Computed properties of Ag2PbSiO4 (P-6m2)

Ag2PbSiO4 was built from Na2PbSnO4 (P-6m2; itself a randomly generated crystal) by replacing Na by Ag, then replacing Sn by Si.

Method
VASP relaxed the cell in r2SCAN, with PBE PAW potentials (O, Si, Ag, Pb_d), a 520 eV cutoff, Gaussian smearing of 0.1 eV. A copy was also relaxed with PBEsol (VASP) and the machine-learned potential PET-OMat-S.

Computing times, on virtual CPUs of a shared Intel Xeon server
Method | k-points | One run
r2SCAN (VASP) | 10×10×4 | 4.4 min on 1 CPU
PBEsol (VASP) | 10×10×4 | 1.9 min on 1 CPU
PET-OMat-S | n/a | under 1 s on 1 CPU
One run is the wall time to compute the 8-atom cell from scratch, at fixed geometry with those k-points, plus any analysis of its bands, orbitals and charges, which differs between methods.

A machine-learned potential finds that this structure, once disturbed, distorts and gains at least 483 meV per atom. Spin-orbit coupling is left out of the properties listed below, though the crystal holds Pb.

Structure
The crystal is hexagonal (P-6m2). Its primitive cell in JSON:
{"lattice_angstrom": [[3.8783, 0.0, 0.0], [-1.9392, 3.3587, 0.0], [0.0, 0.0, 9.4965]], "species": ["O", "O", "O", "O", "Ag", "Ag", "Si", "Pb"], "fractional": [[0.3333, 0.6667, 0.0], [0.0, 0.0, 0.1681], [0.3333, 0.6667, 0.5], [0.0, 0.0, 0.8319], [0.3333, 0.6667, 0.255], [0.3333, 0.6667, 0.745], [0.0, 0.0, 0.0], [0.0, 0.0, 0.5]]}

Stability
At 0 K, PET-OMat-S finds it unstable, with imaginary vibration at the zone centre (down to 304i cm⁻¹).

Properties
Band gap (eV): r2SCAN gives 0.82, PBEsol gives 0.37
Formation energy (eV/atom): r2SCAN gives −0.925, PBEsol gives −0.848
Volume per atom (Å³): r2SCAN gives 15.46, PBEsol gives 15.16, PET-OMat-S gives 16.17
Harmonic-mean electron mass (m_e): r2SCAN gives 0.982

In r2SCAN the gap is indirect; the valence edge is mainly O p and Ag d; the conduction edge is mainly O p and Ag d.